Relaxed structures from a DFT study of a free-standing 0.23 nm thick (110) film of Nb (Im-3m); 1 atomic layer

They can include metastable forms, forms that only their symmetry keeps from distorting, and reference structures, such as a clean host or a free molecule. Many lattices were held, and may come from another functional.

A film (1 Nb atom), relaxed in PBEsol:
1
Lattice="2.8751 0 0 -0.9584 2.7107 0 0 0 15" pbc="T T F"
Nb 0 0 7.5

A film (1 Nb atom), relaxed in r2SCAN:
1
Lattice="2.8751 0 0 -0.9584 2.7107 0 0 0 15" pbc="T T F"
Nb 0 0 7.5
